Relaxed structures from a DFT study of HCHO adsorbed on Ni/Si-terminated NiSi(111)

They can include metastable forms and reference structures, such as a clean host or a free molecule. Learned potentials proposed many of the starting structures, and made any amorphous part.

A slab (CH2Ni42OSi48), relaxed in rev-vdW-DF2 with the first 51 atoms held:
94
Lattice="12.2077 0 0 -3.6401 9.4845 0 0 0 25" pbc="T T F"
Si 10.925 0.632 6
Si 5.643 3.794 6
Si 0.36 6.955 6
Ni 10.224 2.833 6.214
Ni 4.942 5.995 6.214
Ni -0.341 9.156 6.214
Si 5.426 0.475 6.349
Si 0.144 3.637 6.349
Si 7.069 6.798 6.349
Si 1.746 1.488 6.425
Si 8.671 4.65 6.425
Si 3.389 7.811 6.425
Ni 3.874 2.291 6.56
Ni -1.409 5.453 6.56
Ni 5.516 8.614 6.56
Si 8.455 1.331 6.774
Si 3.172 4.492 6.774
Si -2.11 7.654 6.774
Ni 6.365 2.25 7.511
Ni 1.083 5.412 7.511
Ni 8.008 8.573 7.511
Ni -0.119 1.743 7.78
Ni 6.806 4.905 7.78
Ni 1.523 8.066 7.78
Si 9.998 2.662 8.517
Si 4.716 5.824 8.517
Si -0.567 8.985 8.517
Ni 2.372 1.702 8.731
Ni 9.297 4.863 8.731
Ni 4.015 8.025 8.731
Si 6.102 0.357 8.942
Si 4.499 2.505 8.866
Si 0.82 3.518 8.942
Si -0.783 5.667 8.866
Si 7.745 6.68 8.942
Si 6.142 8.828 8.866
Ni 8.229 1.16 9.077
Ni 2.947 4.321 9.077
Ni -2.336 7.483 9.077
Si 0.603 0.2 9.291
Si 7.528 3.361 9.291
Si 2.246 6.522 9.291
Ni 10.721 1.119 10.028
Ni 5.438 4.28 10.028
Ni 0.156 7.441 10.028
Ni 4.236 0.612 10.296
Ni -1.046 3.773 10.296
Ni 5.879 6.934 10.296
Si 2.147 1.531 11.033
Si 9.072 4.692 11.033
Si 3.789 7.854 11.033
Ni 1.449 3.721 11.235
Ni 8.363 6.893 11.236
Ni 6.708 0.566 11.267
Si 8.856 1.324 11.418
Si 3.589 4.516 11.418
Si -1.715 7.678 11.396
Si 5.173 2.378 11.471
Si -0.099 5.534 11.451
Si 6.83 8.691 11.529
Ni 0.399 0.017 11.572
Ni 7.305 3.168 11.588
Ni 2.041 6.328 11.567
Si -0.328 2.225 11.775
Si 6.623 5.394 11.79
Si 1.333 8.543 11.766
Ni 9.75 3.122 12.533
Ni 4.509 6.308 12.559
Ni -0.843 9.446 12.615
Ni 3.283 2.605 12.823
Ni -1.982 5.725 12.814
Ni 4.941 8.93 12.888
Si 1.266 3.395 13.623
Si 6.512 0.267 13.679
Ni 5.708 2.497 13.707
Ni 0.491 5.633 13.66
Si 8.267 6.648 13.653
Ni 7.489 8.884 13.771
Ni -0.562 1.91 13.948
Si 7.848 3.186 13.944
Si 2.604 6.336 13.935
Si -1.001 7.45 13.888
Ni 1.16 8.143 13.936
Si 9.486 1.233 14.043
Si 4.252 4.377 14.007
Ni 6.459 5.033 13.981
Si 1.049 0.316 14.147
Si -1.089 4.083 14.22
Si 5.923 7.255 14.225
Si 4.116 0.93 14.27
O 1.781 0.387 15.669
C 3.086 0.901 15.924
H 3.007 1.944 16.281
H 3.557 0.293 16.712

A slab (CH2Ni42OSi48), relaxed in rev-vdW-DF2 with the first 51 atoms held:
94
Lattice="12.2077 0 0 -3.6401 9.4845 0 0 0 25" pbc="T T F"
Si 10.925 0.632 6
Si 5.643 3.794 6
Si 0.36 6.955 6
Ni 10.224 2.833 6.214
Ni 4.942 5.995 6.214
Ni -0.341 9.156 6.214
Si 5.426 0.475 6.349
Si 0.144 3.637 6.349
Si 7.069 6.798 6.349
Si 1.746 1.488 6.425
Si 8.671 4.65 6.425
Si 3.389 7.811 6.425
Ni 3.874 2.291 6.56
Ni -1.409 5.453 6.56
Ni 5.516 8.614 6.56
Si 8.455 1.331 6.774
Si 3.172 4.492 6.774
Si -2.11 7.654 6.774
Ni 6.365 2.25 7.511
Ni 1.083 5.412 7.511
Ni 8.008 8.573 7.511
Ni -0.119 1.743 7.78
Ni 6.806 4.905 7.78
Ni 1.523 8.066 7.78
Si 9.998 2.662 8.517
Si 4.716 5.824 8.517
Si -0.567 8.985 8.517
Ni 2.372 1.702 8.731
Ni 9.297 4.863 8.731
Ni 4.015 8.025 8.731
Si 6.102 0.357 8.942
Si 4.499 2.505 8.866
Si 0.82 3.518 8.942
Si -0.783 5.667 8.866
Si 7.745 6.68 8.942
Si 6.142 8.828 8.866
Ni 8.229 1.16 9.077
Ni 2.947 4.321 9.077
Ni -2.336 7.483 9.077
Si 0.603 0.2 9.291
Si 7.528 3.361 9.291
Si 2.246 6.522 9.291
Ni 10.721 1.119 10.028
Ni 5.438 4.28 10.028
Ni 0.156 7.441 10.028
Ni 4.236 0.612 10.296
Ni -1.046 3.773 10.296
Ni 5.879 6.934 10.296
Si 2.147 1.531 11.033
Si 9.072 4.692 11.033
Si 3.789 7.854 11.033
Ni 6.72 0.57 11.236
Ni 8.375 6.882 11.234
Ni 1.424 3.728 11.268
Si 8.85 1.355 11.396
Si 3.573 4.484 11.419
Si -1.693 7.677 11.418
Si 5.188 2.368 11.53
Si -0.109 5.54 11.47
Si 6.827 8.695 11.451
Ni 0.398 0.005 11.568
Ni 7.324 3.178 11.572
Ni 2.023 6.33 11.587
Si -0.31 2.22 11.767
Si 6.597 5.387 11.775
Si 1.341 8.555 11.791
Ni 4.468 6.283 12.532
Ni 9.721 3.122 12.617
Ni -0.774 9.468 12.558
Ni -1.999 5.766 12.822
Ni 4.944 8.885 12.813
Ni 3.298 2.607 12.888
Si 8.192 6.556 13.622
Si 6.626 0.325 13.654
Si 1.23 3.428 13.681
Ni 0.426 5.657 13.707
Ni 7.416 8.793 13.661
Ni 5.845 2.561 13.77
Si 0.962 0.01 13.936
Si 9.565 1.125 13.888
Ni -0.482 1.819 13.936
Ni 6.364 5.069 13.947
Si 2.566 6.345 13.944
Si 4.204 4.394 14.045
Si -1.03 7.538 14.006
Ni 1.177 8.193 13.98
Si 7.972 3.473 14.149
Si 4.281 0.93 14.223
Si 5.836 7.242 14.219
Si -1.166 4.091 14.268
O 8.707 3.546 15.67
C 10.01 4.065 15.921
H 9.926 5.111 16.271
H 10.482 3.465 16.715

A slab (CH2Ni42OSi48), relaxed in rev-vdW-DF2 with the first 51 atoms held:
94
Lattice="12.2077 0 0 -3.6401 9.4845 0 0 0 25" pbc="T T F"
Si 10.925 0.632 6
Si 5.643 3.794 6
Si 0.36 6.955 6
Ni 10.224 2.833 6.214
Ni 4.942 5.995 6.214
Ni -0.341 9.156 6.214
Si 5.426 0.475 6.349
Si 0.144 3.637 6.349
Si 7.069 6.798 6.349
Si 1.746 1.488 6.425
Si 8.671 4.65 6.425
Si 3.389 7.811 6.425
Ni 3.874 2.291 6.56
Ni -1.409 5.453 6.56
Ni 5.516 8.614 6.56
Si 8.455 1.331 6.774
Si 3.172 4.492 6.774
Si -2.11 7.654 6.774
Ni 6.365 2.25 7.511
Ni 1.083 5.412 7.511
Ni 8.008 8.573 7.511
Ni -0.119 1.743 7.78
Ni 6.806 4.905 7.78
Ni 1.523 8.066 7.78
Si 9.998 2.662 8.517
Si 4.716 5.824 8.517
Si -0.567 8.985 8.517
Ni 2.372 1.702 8.731
Ni 9.297 4.863 8.731
Ni 4.015 8.025 8.731
Si 6.102 0.357 8.942
Si 4.499 2.505 8.866
Si 0.82 3.518 8.942
Si -0.783 5.667 8.866
Si 7.745 6.68 8.942
Si 6.142 8.828 8.866
Ni 8.229 1.16 9.077
Ni 2.947 4.321 9.077
Ni -2.336 7.483 9.077
Si 0.603 0.2 9.291
Si 7.528 3.361 9.291
Si 2.246 6.522 9.291
Ni 10.721 1.119 10.028
Ni 5.438 4.28 10.028
Ni 0.156 7.441 10.028
Ni 4.236 0.612 10.296
Ni -1.046 3.773 10.296
Ni 5.879 6.934 10.296
Si 2.147 1.531 11.033
Si 9.072 4.692 11.033
Si 3.789 7.854 11.033
Ni 6.722 0.571 11.237
Ni 8.382 6.882 11.215
Ni 1.422 3.727 11.277
Si 8.853 1.353 11.395
Si 3.573 4.485 11.418
Si -1.69 7.683 11.415
Si 5.194 2.368 11.527
Si -0.11 5.543 11.466
Si 6.831 8.691 11.46
Ni 0.397 -0.001 11.565
Ni 7.328 3.191 11.595
Ni 2.025 6.331 11.586
Si -0.314 2.216 11.772
Si 6.605 5.396 11.772
Si 1.336 8.556 11.793
Ni 4.468 6.283 12.528
Ni 9.738 3.123 12.597
Ni -0.78 9.473 12.562
Ni -2.005 5.782 12.82
Ni 4.941 8.884 12.804
Ni 3.302 2.608 12.885
Si 6.623 0.323 13.647
Si 8.187 6.594 13.6
Si 1.233 3.419 13.688
Ni 0.428 5.658 13.704
Ni 7.385 8.816 13.683
Ni 5.836 2.559 13.771
Si 0.942 0.015 13.933
Si 9.506 1.152 13.912
Ni -0.501 1.829 13.938
Ni 6.381 5.053 13.936
Si 2.57 6.346 13.941
Si 4.212 4.395 14.047
Si -1.037 7.547 14.013
Ni 1.174 8.194 13.984
Si 4.277 0.931 14.227
Si 7.991 3.406 14.157
Si -1.173 4.114 14.237
Si 5.83 7.229 14.223
O 10.324 4.048 15.748
C 8.921 3.801 15.864
H 8.447 4.693 16.306
H 8.765 2.946 16.546

A slab (CH2Ni42OSi48), relaxed in rev-vdW-DF2 with the first 51 atoms held:
94
Lattice="12.2077 0 0 -3.6401 9.4845 0 0 0 25" pbc="T T F"
Si 10.925 0.632 6
Si 5.643 3.794 6
Si 0.36 6.955 6
Ni 10.224 2.833 6.214
Ni 4.942 5.995 6.214
Ni -0.341 9.156 6.214
Si 5.426 0.475 6.349
Si 0.144 3.637 6.349
Si 7.069 6.798 6.349
Si 1.746 1.488 6.425
Si 8.671 4.65 6.425
Si 3.389 7.811 6.425
Ni 3.874 2.291 6.56
Ni -1.409 5.453 6.56
Ni 5.516 8.614 6.56
Si 8.455 1.331 6.774
Si 3.172 4.492 6.774
Si -2.11 7.654 6.774
Ni 6.365 2.25 7.511
Ni 1.083 5.412 7.511
Ni 8.008 8.573 7.511
Ni -0.119 1.743 7.78
Ni 6.806 4.905 7.78
Ni 1.523 8.066 7.78
Si 9.998 2.662 8.517
Si 4.716 5.824 8.517
Si -0.567 8.985 8.517
Ni 2.372 1.702 8.731
Ni 9.297 4.863 8.731
Ni 4.015 8.025 8.731
Si 6.102 0.357 8.942
Si 4.499 2.505 8.866
Si 0.82 3.518 8.942
Si -0.783 5.667 8.866
Si 7.745 6.68 8.942
Si 6.142 8.828 8.866
Ni 8.229 1.16 9.077
Ni 2.947 4.321 9.077
Ni -2.336 7.483 9.077
Si 0.603 0.2 9.291
Si 7.528 3.361 9.291
Si 2.246 6.522 9.291
Ni 10.721 1.119 10.028
Ni 5.438 4.28 10.028
Ni 0.156 7.441 10.028
Ni 4.236 0.612 10.296
Ni -1.046 3.773 10.296
Ni 5.879 6.934 10.296
Si 2.147 1.531 11.033
Si 9.072 4.692 11.033
Si 3.789 7.854 11.033
Ni 6.732 0.559 11.234
Ni 1.438 3.732 11.236
Ni 8.35 6.889 11.268
Si 8.872 1.354 11.418
Si 3.567 4.518 11.396
Si -1.709 7.646 11.419
Si 5.184 2.373 11.451
Si -0.094 5.529 11.53
Si 6.816 8.701 11.47
Ni 0.38 0.007 11.587
Ni 7.324 3.166 11.568
Ni 2.042 6.34 11.572
Si -0.301 2.232 11.791
Si 6.615 5.382 11.767
Si 1.315 8.549 11.775
Ni -0.815 9.445 12.532
Ni 9.792 3.146 12.558
Ni 4.439 6.285 12.617
Ni 3.301 2.563 12.813
Ni 4.926 8.928 12.823
Ni -1.985 5.769 12.888
Si 6.549 0.234 13.622
Ni 5.774 2.471 13.661
Si 1.343 3.487 13.654
Si 8.155 6.59 13.68
Ni 7.352 8.819 13.707
Ni 0.564 5.723 13.771
Si 0.924 0.025 13.944
Si 7.888 3.173 13.936
Si 4.282 4.287 13.888
Ni 6.443 4.981 13.936
Ni 1.081 8.232 13.948
Si 9.535 1.216 14.006
Ni -0.465 1.871 13.981
Si -1.079 7.555 14.044
Si 2.691 6.638 14.149
Si 4.194 0.921 14.219
Si -1.001 4.093 14.223
Si 5.76 7.253 14.269
O 3.424 6.714 15.67
C 4.73 7.224 15.923
H 4.652 8.268 16.28
H 5.201 6.615 16.71
